Relaxed structures from a DFT study of these cases:
- a 2-atom Ti cluster on α-cristobalite SiO2(101) with 4.9 F per nm²
- a single Ti adatom on α-cristobalite SiO2(101) with 4.9 F per nm²
- a 3-atom Ti cluster on α-cristobalite SiO2(101) with 4.9 F per nm²
- a 4-atom Ti cluster on α-cristobalite SiO2(101) with 4.9 F per nm²
- a 5-atom Ti cluster on α-cristobalite SiO2(101) with 4.9 F per nm²
- a 6-atom Ti cluster on α-cristobalite SiO2(101) with 4.9 F per nm²

They can include metastable forms and reference structures, such as a clean host or a free molecule. Learned potentials proposed many of the starting structures, and made any amorphous part.

A slab (F8H8O56Si32Ti, net moment 4 μB), relaxed in r2SCAN+rVV10 with the first 40 atoms held:
105
Lattice="12.8567 0 0 -2.0524 12.6918 0 0 0 26.7" pbc="T T F"
H 7.08 2.814 2
H 3.353 5.987 2
H -0.375 9.16 2
H 8.755 12.333 2
H 1.73 0.184 2.474
H 10.859 3.357 2.474
H 7.132 6.53 2.474
H 3.405 9.703 2.474
O 5.86 1.102 3.332
O 2.133 4.275 3.332
O 11.262 7.448 3.332
O 7.535 10.621 3.332
Si 6.589 2.542 3.355
Si 2.862 5.715 3.355
Si -0.866 8.888 3.355
Si 8.264 12.061 3.355
Si 2.254 0.294 3.843
O 9.267 0.518 3.774
Si 11.383 3.467 3.843
O 5.539 3.691 3.774
Si 7.656 6.64 3.843
O 1.812 6.864 3.774
Si 3.929 9.813 3.843
O 10.941 10.037 3.774
O 0 2.816 3.898
O 9.129 5.989 3.898
O 5.402 9.162 3.898
O 1.675 12.335 3.898
Si 5.232 0.017 4.345
O 2.383 1.84 4.29
Si 1.505 3.19 4.345
O 11.512 5.013 4.29
Si 10.634 6.363 4.345
O 7.785 8.186 4.29
Si 6.907 9.536 4.345
O 4.058 11.359 4.29
O 7.806 2.578 4.414
O 4.078 5.75 4.414
O 0.351 8.923 4.414
O 9.48 12.096 4.414
Si 9.103 1.718 4.847
Si 5.376 4.892 4.846
Si 1.649 8.064 4.847
Si 10.776 11.235 4.846
O 10.408 2.673 4.867
O 6.681 5.847 4.867
O 2.953 9.02 4.867
O -0.775 12.19 4.867
O 5.266 0.652 5.831
O 1.539 3.828 5.83
O 10.669 6.995 5.832
O 6.939 10.172 5.831
O 8.904 1.126 6.334
O 5.176 4.299 6.333
O 1.45 7.47 6.333
O 10.562 10.629 6.327
Si 4.716 0.387 7.324
O 0.223 2.14 7.317
Si 0.981 3.566 7.321
O 9.371 5.298 7.331
Si 10.118 6.73 7.324
O 5.656 8.467 7.332
Si 6.391 9.906 7.324
O 1.927 11.64 7.328
O 3.667 1.542 7.73
O -0.056 4.732 7.729
O 9.077 7.896 7.726
O 5.346 11.062 7.735
Si 9.518 1.285 7.823
Si 5.79 4.456 7.822
Si 2.069 7.628 7.821
O -0.182 10.13 7.818
Si -1.65 10.803 7.802
O 10.987 0.62 7.893
O 7.261 3.794 7.889
O 3.54 6.967 7.885
O 9.666 2.841 8.234
O 5.941 6.011 8.235
O 2.221 9.185 8.228
O -1.502 12.369 8.164
Si 12.5 0.998 8.292
Si 8.767 4.172 8.313
Si 5.046 7.344 8.312
Si 1.311 10.508 8.29
O 5.93 0.43 8.386
O 2.195 3.595 8.383
O 11.331 6.78 8.387
O 7.614 9.958 8.378
O 8.536 0.518 8.842
Si 3.501 2.747 8.795
O 4.804 3.689 8.838
Si -0.22 5.93 8.8
O 1.087 6.867 8.843
Si 8.911 9.097 8.79
O 10.229 10.036 8.843
Si 5.18 12.268 8.799
F 12.562 1.528 9.772
F 8.799 4.73 9.782
F 5.077 7.903 9.781
F 1.307 11.064 9.768
F 3.291 2.154 10.23
F -0.433 5.333 10.232
F 8.695 8.509 10.227
F 4.967 11.676 10.234
Ti -1.28 10.34 11.257

A slab (F8H8O56Si32Ti, net moment 4 μB), relaxed in r2SCAN+rVV10 with the first 40 atoms held:
105
Lattice="12.8567 0 0 -2.0524 12.6918 0 0 0 26.7" pbc="T T F"
H 7.08 2.814 2
H 3.353 5.987 2
H -0.375 9.16 2
H 8.755 12.333 2
H 1.73 0.184 2.474
H 10.859 3.357 2.474
H 7.132 6.53 2.474
H 3.405 9.703 2.474
O 5.86 1.102 3.332
O 2.133 4.275 3.332
O 11.262 7.448 3.332
O 7.535 10.621 3.332
Si 6.589 2.542 3.355
Si 2.862 5.715 3.355
Si -0.866 8.888 3.355
Si 8.264 12.061 3.355
Si 2.254 0.294 3.843
O 9.267 0.518 3.774
Si 11.383 3.467 3.843
O 5.539 3.691 3.774
Si 7.656 6.64 3.843
O 1.812 6.864 3.774
Si 3.929 9.813 3.843
O 10.941 10.037 3.774
O 0 2.816 3.898
O 9.129 5.989 3.898
O 5.402 9.162 3.898
O 1.675 12.335 3.898
Si 5.232 0.017 4.345
O 2.383 1.84 4.29
Si 1.505 3.19 4.345
O 11.512 5.013 4.29
Si 10.634 6.363 4.345
O 7.785 8.186 4.29
Si 6.907 9.536 4.345
O 4.058 11.359 4.29
O 7.806 2.578 4.414
O 4.078 5.75 4.414
O 0.351 8.923 4.414
O 9.48 12.096 4.414
Si 9.105 1.719 4.847
Si 5.377 4.892 4.846
Si 1.649 8.065 4.847
Si 10.775 11.236 4.844
O 10.408 2.675 4.866
O 6.68 5.847 4.866
O 2.953 9.021 4.867
O -0.774 12.189 4.867
O 5.268 0.649 5.833
O 1.54 3.822 5.833
O 10.668 6.994 5.833
O 6.94 10.171 5.831
O 8.911 1.126 6.335
O 5.177 4.301 6.333
O 1.454 7.472 6.334
O 10.544 10.636 6.323
Si 4.718 0.388 7.326
O 0.221 2.134 7.321
Si 0.979 3.56 7.323
O 9.363 5.296 7.322
Si 10.114 6.727 7.323
O 5.651 8.471 7.331
Si 6.394 9.906 7.325
O 1.929 11.643 7.337
O 3.673 1.548 7.726
O -0.056 4.729 7.724
O 9.073 7.893 7.726
O 5.351 11.068 7.733
Si 9.521 1.287 7.826
Si 5.788 4.46 7.823
Si 2.065 7.63 7.825
O -0.188 10.133 7.786
Si -1.659 10.801 7.793
O 10.988 0.62 7.908
O 7.256 3.793 7.895
O 3.537 6.973 7.896
O 9.665 2.844 8.232
O 5.939 6.015 8.233
O 2.212 9.188 8.234
O -1.503 12.36 8.179
Si 12.504 0.994 8.303
Si 8.765 4.173 8.311
Si 5.045 7.349 8.314
Si 1.297 10.507 8.283
O 5.932 0.432 8.387
O 2.191 3.591 8.389
O 11.325 6.768 8.388
O 7.617 9.954 8.379
O 8.534 0.523 8.843
Si 3.501 2.747 8.796
O 4.798 3.697 8.838
Si -0.224 5.924 8.8
O 1.081 6.864 8.841
Si 8.914 9.094 8.792
O 10.233 10.029 8.839
Si 5.182 12.27 8.799
F 12.572 1.527 9.78
F 8.803 4.735 9.778
F 5.084 7.908 9.783
F 1.261 11.063 9.765
F 3.299 2.149 10.23
F -0.43 5.321 10.23
F 8.696 8.506 10.228
F 4.968 11.674 10.232
Ti -0.906 10.011 11.312

A slab (F8H8O56Si32Ti, net moment 2 μB), relaxed in r2SCAN+rVV10 with the first 40 atoms held:
105
Lattice="12.8567 0 0 -2.0524 12.6918 0 0 0 26.7" pbc="T T F"
H 7.08 2.814 2
H 3.353 5.987 2
H -0.375 9.16 2
H 8.755 12.333 2
H 1.73 0.184 2.474
H 10.859 3.357 2.474
H 7.132 6.53 2.474
H 3.405 9.703 2.474
O 5.86 1.102 3.332
O 2.133 4.275 3.332
O 11.262 7.448 3.332
O 7.535 10.621 3.332
Si 6.589 2.542 3.355
Si 2.862 5.715 3.355
Si -0.866 8.888 3.355
Si 8.264 12.061 3.355
Si 2.254 0.294 3.843
O 9.267 0.518 3.774
Si 11.383 3.467 3.843
O 5.539 3.691 3.774
Si 7.656 6.64 3.843
O 1.812 6.864 3.774
Si 3.929 9.813 3.843
O 10.941 10.037 3.774
O 0 2.816 3.898
O 9.129 5.989 3.898
O 5.402 9.162 3.898
O 1.675 12.335 3.898
Si 5.232 0.017 4.345
O 2.383 1.84 4.29
Si 1.505 3.19 4.345
O 11.512 5.013 4.29
Si 10.634 6.363 4.345
O 7.785 8.186 4.29
Si 6.907 9.536 4.345
O 4.058 11.359 4.29
O 7.806 2.578 4.414
O 4.078 5.75 4.414
O 0.351 8.923 4.414
O 9.48 12.096 4.414
Si 5.373 4.897 4.84
Si 1.65 8.062 4.844
Si 10.778 11.238 4.844
Si 9.104 1.722 4.861
O 10.417 2.662 4.858
O 6.678 5.85 4.868
O 2.954 9.02 4.868
O -0.772 12.189 4.869
O 5.266 0.634 5.838
O 1.538 3.796 5.843
O 10.679 7.02 5.822
O 6.937 10.144 5.845
O 5.104 4.366 6.339
O 1.478 7.441 6.325
O 10.576 10.628 6.328
O 8.914 1.159 6.358
O 9.56 5.046 7.129
Si 4.773 0.296 7.337
Si 10.178 6.514 7.273
O 5.724 8.323 7.285
Si 6.422 9.787 7.327
O 2.011 11.534 7.312
O 0.435 1.971 7.372
Si 1.077 3.454 7.352
O 7.33 3.715 7.587
O 11.024 0.684 7.848
O 3.712 1.411 7.813
Si 5.876 4.341 7.755
O -0.013 4.541 7.832
Si 2.099 7.541 7.812
O 9.018 7.562 7.799
O -0.148 10.099 7.83
Si -1.644 10.7 7.811
O 5.372 10.885 7.837
Si 9.525 1.307 7.86
O 3.583 6.881 7.868
Si 12.527 0.933 8.342
O 6.018 5.904 8.345
O 11.398 6.66 8.325
Si 5.082 7.249 8.295
O 2.234 9.087 8.262
Si 1.359 10.437 8.292
O 6.016 0.327 8.36
O 9.583 2.803 8.424
O 2.341 3.561 8.352
Si 8.743 4.234 8.377
O 7.681 9.771 8.351
O -1.6 12.213 8.352
Si 8.96 8.886 8.721
O 8.625 0.362 8.818
Si 3.601 2.672 8.816
O 4.948 3.553 8.809
Si -0.181 5.808 8.813
O 1.138 6.734 8.814
O 10.291 9.761 8.765
Si 5.245 12.165 8.825
F 12.554 1.516 9.802
F 5.125 7.845 9.755
F 1.357 11.008 9.756
Ti 7.758 6.168 9.886
F 8.718 8.253 10.184
F 3.365 2.163 10.277
F -0.415 5.325 10.284
F 5.006 11.639 10.282
F 7.118 5.796 11.529

A slab (F8H8O56Si32Ti, net moment 4 μB), relaxed in r2SCAN+rVV10 with the first 40 atoms held:
105
Lattice="12.8567 0 0 -2.0524 12.6918 0 0 0 26.7" pbc="T T F"
H 7.08 2.814 2
H 3.353 5.987 2
H -0.375 9.16 2
H 8.755 12.333 2
H 1.73 0.184 2.474
H 10.859 3.357 2.474
H 7.132 6.53 2.474
H 3.405 9.703 2.474
O 5.86 1.102 3.332
O 2.133 4.275 3.332
O 11.262 7.448 3.332
O 7.535 10.621 3.332
Si 6.589 2.542 3.355
Si 2.862 5.715 3.355
Si -0.866 8.888 3.355
Si 8.264 12.061 3.355
Si 2.254 0.294 3.843
O 9.267 0.518 3.774
Si 11.383 3.467 3.843
O 5.539 3.691 3.774
Si 7.656 6.64 3.843
O 1.812 6.864 3.774
Si 3.929 9.813 3.843
O 10.941 10.037 3.774
O 0 2.816 3.898
O 9.129 5.989 3.898
O 5.402 9.162 3.898
O 1.675 12.335 3.898
Si 5.232 0.017 4.345
O 2.383 1.84 4.29
Si 1.505 3.19 4.345
O 11.512 5.013 4.29
Si 10.634 6.363 4.345
O 7.785 8.186 4.29
Si 6.907 9.536 4.345
O 4.058 11.359 4.29
O 7.806 2.578 4.414
O 4.078 5.75 4.414
O 0.351 8.923 4.414
O 9.48 12.096 4.414
Si 9.104 1.719 4.846
Si 5.377 4.892 4.846
Si 1.646 8.064 4.846
Si 10.778 11.237 4.846
O 10.407 2.674 4.866
O 6.68 5.847 4.865
O 2.953 9.017 4.867
O -0.775 12.193 4.865
O 5.267 0.649 5.832
O 1.539 3.822 5.832
O 10.663 6.999 5.83
O 6.945 10.173 5.83
O 8.906 1.126 6.332
O 5.183 4.299 6.333
O 1.424 7.471 6.332
O 10.582 10.644 6.333
Si 4.716 0.378 7.323
O 0.242 2.117 7.32
Si 0.993 3.546 7.323
O 9.4 5.296 7.349
Si 10.131 6.735 7.328
O 5.682 8.459 7.328
Si 6.404 9.902 7.324
O 1.919 11.637 7.319
O 3.673 1.536 7.734
O -0.051 4.707 7.734
O 9.088 7.89 7.745
O 5.352 11.054 7.733
Si 9.521 1.28 7.821
Si 5.799 4.452 7.822
O 3.556 6.975 7.79
Si 2.083 7.628 7.801
Si -1.657 10.804 7.821
O 10.991 0.617 7.887
O 7.275 3.802 7.882
O -0.188 10.14 7.886
O 9.672 2.835 8.232
O 5.942 6.007 8.238
O 2.217 9.182 8.209
O -1.51 12.359 8.228
Si 12.498 0.996 8.307
Si 8.78 4.169 8.318
Si 5.045 7.337 8.289
Si 1.321 10.513 8.303
O 5.932 0.414 8.382
O 2.209 3.588 8.38
O 11.371 6.795 8.362
O 7.623 9.955 8.38
O 8.537 0.513 8.836
Si 3.513 2.741 8.8
O 4.822 3.673 8.835
Si -0.208 5.916 8.788
O 1.128 6.831 8.844
Si 8.919 9.099 8.803
O 10.223 10.038 8.844
Si 5.184 12.258 8.797
F 12.533 1.558 9.774
F 8.809 4.716 9.791
F 5.028 7.905 9.759
F 1.365 11.064 9.774
F 3.301 2.151 10.234
F -0.446 5.347 10.23
F 8.7 8.513 10.238
F 4.977 11.668 10.232
Ti 2.492 6.635 11.203

A slab (F8H8O56Si32Ti, net moment 4 μB), relaxed in r2SCAN+rVV10 with the first 40 atoms held:
105
Lattice="12.8567 0 0 -2.0524 12.6918 0 0 0 26.7" pbc="T T F"
H 7.08 2.814 2
H 3.353 5.987 2
H -0.375 9.16 2
H 8.755 12.333 2
H 1.73 0.184 2.474
H 10.859 3.357 2.474
H 7.132 6.53 2.474
H 3.405 9.703 2.474
O 5.86 1.102 3.332
O 2.133 4.275 3.332
O 11.262 7.448 3.332
O 7.535 10.621 3.332
Si 6.589 2.542 3.355
Si 2.862 5.715 3.355
Si -0.866 8.888 3.355
Si 8.264 12.061 3.355
Si 2.254 0.294 3.843
O 9.267 0.518 3.774
Si 11.383 3.467 3.843
O 5.539 3.691 3.774
Si 7.656 6.64 3.843
O 1.812 6.864 3.774
Si 3.929 9.813 3.843
O 10.941 10.037 3.774
O 0 2.816 3.898
O 9.129 5.989 3.898
O 5.402 9.162 3.898
O 1.675 12.335 3.898
Si 5.232 0.017 4.345
O 2.383 1.84 4.29
Si 1.505 3.19 4.345
O 11.512 5.013 4.29
Si 10.634 6.363 4.345
O 7.785 8.186 4.29
Si 6.907 9.536 4.345
O 4.058 11.359 4.29
O 7.806 2.578 4.414
O 4.078 5.75 4.414
O 0.351 8.923 4.414
O 9.48 12.096 4.414
Si 9.104 1.718 4.846
Si 5.376 4.891 4.847
Si 1.648 8.065 4.845
Si 10.778 11.237 4.847
O 10.408 2.674 4.867
O 6.68 5.847 4.867
O 2.954 9.018 4.867
O -0.774 12.193 4.867
O 5.265 0.648 5.833
O 1.538 3.822 5.832
O 10.667 6.995 5.833
O 6.945 10.17 5.832
O 8.903 1.123 6.333
O 5.179 4.294 6.332
O 1.427 7.473 6.33
O 10.578 10.643 6.333
Si 4.715 0.374 7.325
O 0.245 2.108 7.314
Si 0.989 3.544 7.323
O 9.39 5.284 7.332
Si 10.128 6.722 7.328
O 5.672 8.452 7.325
Si 6.4 9.895 7.325
O 1.922 11.629 7.319
O 3.671 1.53 7.738
O -0.059 4.699 7.737
O 9.081 7.877 7.742
O 5.347 11.045 7.736
Si 9.521 1.274 7.821
Si 5.797 4.443 7.82
O 3.546 6.971 7.812
Si 2.068 7.623 7.807
Si -1.659 10.797 7.82
O 10.991 0.61 7.883
O 7.272 3.788 7.88
O -0.19 10.133 7.882
O 9.671 2.828 8.238
O 5.947 6 8.23
O 2.213 9.175 8.228
O -1.512 12.352 8.233
Si 12.498 0.991 8.304
Si 8.777 4.163 8.312
Si 5.042 7.325 8.285
Si 1.318 10.509 8.305
O 5.933 0.412 8.384
O 2.205 3.583 8.381
O 11.353 6.771 8.379
O 7.616 9.941 8.385
O 8.539 0.502 8.836
Si 3.509 2.737 8.803
O 4.822 3.667 8.838
Si -0.21 5.906 8.798
O 1.109 6.833 8.836
Si 8.916 9.085 8.802
O 10.219 10.028 8.841
Si 5.183 12.253 8.798
F 12.53 1.557 9.771
F 8.803 4.722 9.781
F 5.051 7.902 9.763
F 1.353 11.069 9.774
F 3.3 2.142 10.238
F -0.431 5.328 10.237
F 8.699 8.501 10.239
F 4.974 11.663 10.235
Ti 3.345 6.458 11.406

A slab (F8H8O56Si32Ti, net moment 2 μB), relaxed in r2SCAN+rVV10 with the first 40 atoms held:
105
Lattice="12.8567 0 0 -2.0524 12.6918 0 0 0 26.7" pbc="T T F"
H 7.08 2.814 2
H 3.353 5.987 2
H -0.375 9.16 2
H 8.755 12.333 2
H 1.73 0.184 2.474
H 10.859 3.357 2.474
H 7.132 6.53 2.474
H 3.405 9.703 2.474
O 5.86 1.102 3.332
O 2.133 4.275 3.332
O 11.262 7.448 3.332
O 7.535 10.621 3.332
Si 6.589 2.542 3.355
Si 2.862 5.715 3.355
Si -0.866 8.888 3.355
Si 8.264 12.061 3.355
Si 2.254 0.294 3.843
O 9.267 0.518 3.774
Si 11.383 3.467 3.843
O 5.539 3.691 3.774
Si 7.656 6.64 3.843
O 1.812 6.864 3.774
Si 3.929 9.813 3.843
O 10.941 10.037 3.774
O 0 2.816 3.898
O 9.129 5.989 3.898
O 5.402 9.162 3.898
O 1.675 12.335 3.898
Si 5.232 0.017 4.345
O 2.383 1.84 4.29
Si 1.505 3.19 4.345
O 11.512 5.013 4.29
Si 10.634 6.363 4.345
O 7.785 8.186 4.29
Si 6.907 9.536 4.345
O 4.058 11.359 4.29
O 7.806 2.578 4.414
O 4.078 5.75 4.414
O 0.351 8.923 4.414
O 9.48 12.096 4.414
Si 5.374 4.897 4.839
Si 1.651 8.063 4.844
Si 10.778 11.238 4.843
Si 9.104 1.722 4.862
O 10.417 2.662 4.857
O 6.678 5.85 4.868
O 2.953 9.02 4.868
O -0.772 12.189 4.869
O 5.267 0.633 5.839
O 1.539 3.793 5.844
O 10.67 7.023 5.823
O 6.938 10.141 5.846
O 5.104 4.363 6.336
O 1.477 7.442 6.324
O 10.577 10.626 6.325
O 8.918 1.159 6.359
O 9.559 5.037 7.115
Si 4.769 0.287 7.333
Si 1.071 3.444 7.349
Si 10.175 6.504 7.272
O 5.724 8.321 7.285
Si 6.423 9.783 7.327
O 2.011 11.524 7.298
O 0.421 1.964 7.358
O 7.324 3.705 7.592
O 3.705 1.398 7.812
Si 5.871 4.333 7.753
O -0.017 4.532 7.83
Si 2.098 7.536 7.812
O 9.012 7.54 7.822
O -0.148 10.096 7.83
Si -1.644 10.696 7.808
O 5.375 10.883 7.839
O 11.017 0.676 7.864
Si 9.521 1.306 7.863
O 3.583 6.877 7.864
Si 12.525 0.928 8.341
O 6.019 5.899 8.34
O 11.398 6.651 8.321
Si 5.081 7.245 8.294
O 2.231 9.081 8.265
Si 1.359 10.434 8.287
O 6.005 0.314 8.365
O 9.583 2.803 8.426
O 2.328 3.541 8.357
Si 8.742 4.233 8.371
O 7.682 9.762 8.351
O -1.602 12.209 8.351
Si 8.96 8.88 8.727
O 8.613 0.368 8.82
Si 3.595 2.66 8.815
O 4.938 3.547 8.803
Si -0.181 5.8 8.809
O 1.138 6.726 8.811
O 10.293 9.751 8.757
Si 5.241 12.161 8.827
F 1.364 11.016 9.746
F 12.567 1.518 9.797
Ti 7.763 6.193 9.83
F 5.121 7.84 9.752
F 8.729 8.26 10.195
F 3.369 2.149 10.277
F -0.417 5.32 10.28
F 5.009 11.632 10.283
F 7.074 5.825 11.452

A slab (F8H8O56Si32Ti, net moment 3.8 μB), relaxed in PBEsol with the first 40 atoms held:
105
Lattice="12.8567 0 0 -2.0524 12.6918 0 0 0 26.7" pbc="T T F"
H 7.08 2.814 2
H 3.353 5.987 2
H -0.375 9.16 2
H 8.755 12.333 2
H 1.73 0.184 2.474
H 10.859 3.357 2.474
H 7.132 6.53 2.474
H 3.405 9.703 2.474
O 5.86 1.102 3.332
O 2.133 4.275 3.332
O 11.262 7.448 3.332
O 7.535 10.621 3.332
Si 6.589 2.542 3.355
Si 2.862 5.715 3.355
Si -0.866 8.888 3.355
Si 8.264 12.061 3.355
Si 2.254 0.294 3.843
O 9.267 0.518 3.774
Si 11.383 3.467 3.843
O 5.539 3.691 3.774
Si 7.656 6.64 3.843
O 1.812 6.864 3.774
Si 3.929 9.813 3.843
O 10.941 10.037 3.774
O 0 2.816 3.898
O 9.129 5.989 3.898
O 5.402 9.162 3.898
O 1.675 12.335 3.898
Si 5.232 0.017 4.345
O 2.383 1.84 4.29
Si 1.505 3.19 4.345
O 11.512 5.013 4.29
Si 10.634 6.363 4.345
O 7.785 8.186 4.29
Si 6.907 9.536 4.345
O 4.058 11.359 4.29
O 7.806 2.578 4.414
O 4.078 5.75 4.414
O 0.351 8.923 4.414
O 9.48 12.096 4.414
Si 9.107 1.718 4.858
O 10.414 2.676 4.883
Si 5.379 4.891 4.859
O 6.686 5.849 4.883
Si 1.648 8.062 4.861
O 2.959 9.017 4.883
Si 10.781 11.236 4.859
O -0.768 12.195 4.882
O 5.27 0.649 5.841
O 1.54 3.815 5.845
O 10.661 6.992 5.842
O 6.947 10.167 5.842
O 8.911 1.13 6.356
O 5.186 4.3 6.356
O 1.413 7.478 6.359
O 10.584 10.649 6.357
Si 4.729 0.387 7.345
Si 1.009 3.542 7.349
O 0.26 2.108 7.371
O 9.414 5.292 7.4
Si 10.141 6.736 7.353
O 5.714 8.456 7.39
Si 6.425 9.908 7.353
O 1.925 11.644 7.355
O 3.586 6.95 7.733
Si 9.536 1.28 7.85
O 3.679 1.548 7.757
Si 5.815 4.449 7.849
O -0.051 4.703 7.76
Si 2.116 7.633 7.821
O 9.091 7.893 7.774
Si -1.64 10.801 7.848
O 5.36 11.058 7.761
O 11.005 0.599 7.913
O 7.29 3.779 7.904
O -0.171 10.12 7.905
O 2.26 9.192 8.234
O 9.703 2.833 8.283
O 5.979 6.003 8.285
Si 5.051 7.321 8.323
Si 1.334 10.512 8.342
O -1.482 12.354 8.281
O 5.949 0.436 8.409
Si 12.508 0.987 8.363
O 2.228 3.616 8.413
Si 8.789 4.161 8.371
O 11.392 6.816 8.388
O 7.652 9.989 8.408
Si 3.527 2.748 8.839
Si -0.201 5.912 8.817
Si 8.934 9.104 8.841
Si 5.196 12.264 8.833
O 8.557 0.516 8.883
O 4.846 3.677 8.885
O 1.158 6.828 8.891
O 10.253 10.032 8.893
F 12.524 1.537 9.843
F 4.96 7.865 9.814
F 1.364 11.043 9.829
F 8.796 4.695 9.858
F 3.303 2.155 10.28
F -0.43 5.369 10.282
F 8.699 8.523 10.285
F 4.975 11.679 10.278
Ti 2.429 6.695 10.864

A slab (F8H8O56Si32Ti, net moment 3.6 μB), relaxed in rev-vdW-DF2 with the first 40 atoms held:
105
Lattice="12.8567 0 0 -2.0524 12.6918 0 0 0 26.7" pbc="T T F"
H 7.08 2.814 2
H 3.353 5.987 2
H -0.375 9.16 2
H 8.755 12.333 2
H 1.73 0.184 2.474
H 10.859 3.357 2.474
H 7.132 6.53 2.474
H 3.405 9.703 2.474
O 5.86 1.102 3.332
O 2.133 4.275 3.332
O 11.262 7.448 3.332
O 7.535 10.621 3.332
Si 6.589 2.542 3.355
Si 2.862 5.715 3.355
Si -0.866 8.888 3.355
Si 8.264 12.061 3.355
Si 2.254 0.294 3.843
O 9.267 0.518 3.774
Si 11.383 3.467 3.843
O 5.539 3.691 3.774
Si 7.656 6.64 3.843
O 1.812 6.864 3.774
Si 3.929 9.813 3.843
O 10.941 10.037 3.774
O 0 2.816 3.898
O 9.129 5.989 3.898
O 5.402 9.162 3.898
O 1.675 12.335 3.898
Si 5.232 0.017 4.345
O 2.383 1.84 4.29
Si 1.505 3.19 4.345
O 11.512 5.013 4.29
Si 10.634 6.363 4.345
O 7.785 8.186 4.29
Si 6.907 9.536 4.345
O 4.058 11.359 4.29
O 7.806 2.578 4.414
O 4.078 5.75 4.414
O 0.351 8.923 4.414
O 9.48 12.096 4.414
Si 9.105 1.715 4.865
O 10.415 2.675 4.892
Si 5.378 4.888 4.865
O 6.688 5.848 4.892
Si 1.648 8.059 4.866
O 2.96 9.017 4.894
Si 10.779 11.234 4.865
O -0.767 12.193 4.892
O 5.266 0.659 5.842
O 1.543 3.828 5.843
O 10.661 7.008 5.84
O 6.946 10.183 5.84
O 8.897 1.113 6.359
O 5.171 4.285 6.359
O 1.42 7.454 6.362
O 10.571 10.632 6.359
Si 4.707 0.385 7.341
O 0.246 2.103 7.341
Si 0.988 3.547 7.341
Si 10.114 6.736 7.342
O 5.678 8.446 7.335
Si 6.393 9.906 7.34
O 1.914 11.629 7.333
O 9.399 5.278 7.362
O -0.08 4.71 7.74
O 5.319 11.052 7.75
O 3.644 1.541 7.752
O 3.567 6.925 7.833
Si 2.097 7.612 7.836
O 9.048 7.885 7.762
O 10.999 0.575 7.911
Si 9.527 1.26 7.854
O 7.281 3.753 7.902
Si 5.806 4.434 7.853
O -0.181 10.095 7.909
Si -1.653 10.782 7.854
O 2.254 9.175 8.246
Si 12.507 0.979 8.347
O 9.703 2.82 8.278
O 5.984 5.994 8.275
Si 5.064 7.323 8.327
Si 1.328 10.502 8.337
O -1.48 12.343 8.274
O 5.921 0.438 8.418
O 2.197 3.616 8.422
Si 8.786 4.151 8.353
O 11.354 6.817 8.396
O 7.607 9.975 8.417
Si 3.498 2.741 8.841
Si -0.235 5.909 8.817
Si 8.898 9.092 8.843
Si 5.167 12.254 8.836
O 8.539 0.497 8.887
O 4.823 3.669 8.888
O 1.128 6.822 8.91
O 10.223 10.02 8.893
F 12.531 1.552 9.825
F 8.801 4.713 9.835
F 5.053 7.905 9.806
F 1.362 11.063 9.819
F 3.274 2.138 10.284
F -0.473 5.326 10.273
F 8.668 8.495 10.287
F 4.944 11.653 10.28
Ti 2.166 6.786 11.136

A slab (F8H8O56Si32Ti2, net moment 2 μB), relaxed in r2SCAN+rVV10 with the first 40 atoms held:
106
Lattice="12.8567 0 0 -2.0524 12.6918 0 0 0 26.7" pbc="T T F"
H 7.08 2.814 2
H 3.353 5.987 2
H -0.375 9.16 2
H 8.755 12.333 2
H 1.73 0.184 2.474
H 10.859 3.357 2.474
H 7.132 6.53 2.474
H 3.405 9.703 2.474
O 5.86 1.102 3.332
O 2.133 4.275 3.332
O 11.262 7.448 3.332
O 7.535 10.621 3.332
Si 6.589 2.542 3.355
Si 2.862 5.715 3.355
Si -0.866 8.888 3.355
Si 8.264 12.061 3.355
Si 2.254 0.294 3.843
O 9.267 0.518 3.774
Si 11.383 3.467 3.843
O 5.539 3.691 3.774
Si 7.656 6.64 3.843
O 1.812 6.864 3.774
Si 3.929 9.813 3.843
O 10.941 10.037 3.774
O 0 2.816 3.898
O 9.129 5.989 3.898
O 5.402 9.162 3.898
O 1.675 12.335 3.898
Si 5.232 0.017 4.345
O 2.383 1.84 4.29
Si 1.505 3.19 4.345
O 11.512 5.013 4.29
Si 10.634 6.363 4.345
O 7.785 8.186 4.29
Si 6.907 9.536 4.345
O 4.058 11.359 4.29
O 7.806 2.578 4.414
O 4.078 5.75 4.414
O 0.351 8.923 4.414
O 9.48 12.096 4.414
Si 9.105 1.719 4.847
Si 5.376 4.891 4.847
Si 1.649 8.065 4.845
Si 10.778 11.238 4.846
O 10.408 2.674 4.864
O 6.68 5.845 4.865
O 2.953 9.02 4.864
O -0.775 12.193 4.864
O 5.252 0.647 5.834
O 1.547 3.832 5.822
O 10.666 6.985 5.839
O 6.933 10.162 5.834
O 8.914 1.129 6.335
O 5.169 4.301 6.334
O 1.445 7.475 6.332
O 10.575 10.653 6.333
Si 4.696 0.372 7.323
O 0.227 2.115 7.277
Si 0.968 3.552 7.294
O 9.33 5.294 7.312
Si 10.089 6.719 7.322
O 5.625 8.46 7.322
Si 6.371 9.893 7.323
O 1.899 11.63 7.318
O 3.647 1.53 7.735
O -0.085 4.71 7.681
O 9.066 7.894 7.726
O 5.332 11.058 7.725
Si 9.497 1.295 7.835
Si 5.765 4.455 7.83
Si 2.044 7.629 7.826
Si -1.682 10.806 7.828
O 10.973 0.646 7.934
O 7.232 3.793 7.91
O 3.512 6.971 7.907
O -0.214 10.147 7.905
O 9.637 2.85 8.242
O 5.908 6.008 8.246
O 2.18 9.18 8.248
O -1.534 12.365 8.237
Si 12.494 1.01 8.289
Si 8.739 4.181 8.318
Si 5.022 7.347 8.32
Si 1.296 10.521 8.319
O 5.907 0.411 8.385
O 2.168 3.593 8.372
O 11.292 6.732 8.403
O 7.582 9.931 8.387
O 8.509 0.516 8.833
Si 3.474 2.74 8.789
O 4.774 3.68 8.837
Si -0.242 5.897 8.765
O 1.048 6.847 8.825
Si 8.89 9.089 8.8
O 10.184 10.043 8.837
Si 5.162 12.256 8.796
F 12.591 1.629 9.75
F 8.789 4.76 9.775
F 5.066 7.92 9.78
F 1.342 11.095 9.778
F 3.209 2.16 10.225
F -0.415 5.234 10.192
F 8.688 8.488 10.229
F 4.958 11.658 10.227
Ti 0.654 3.243 11.557
Ti 0.503 3.027 13.433
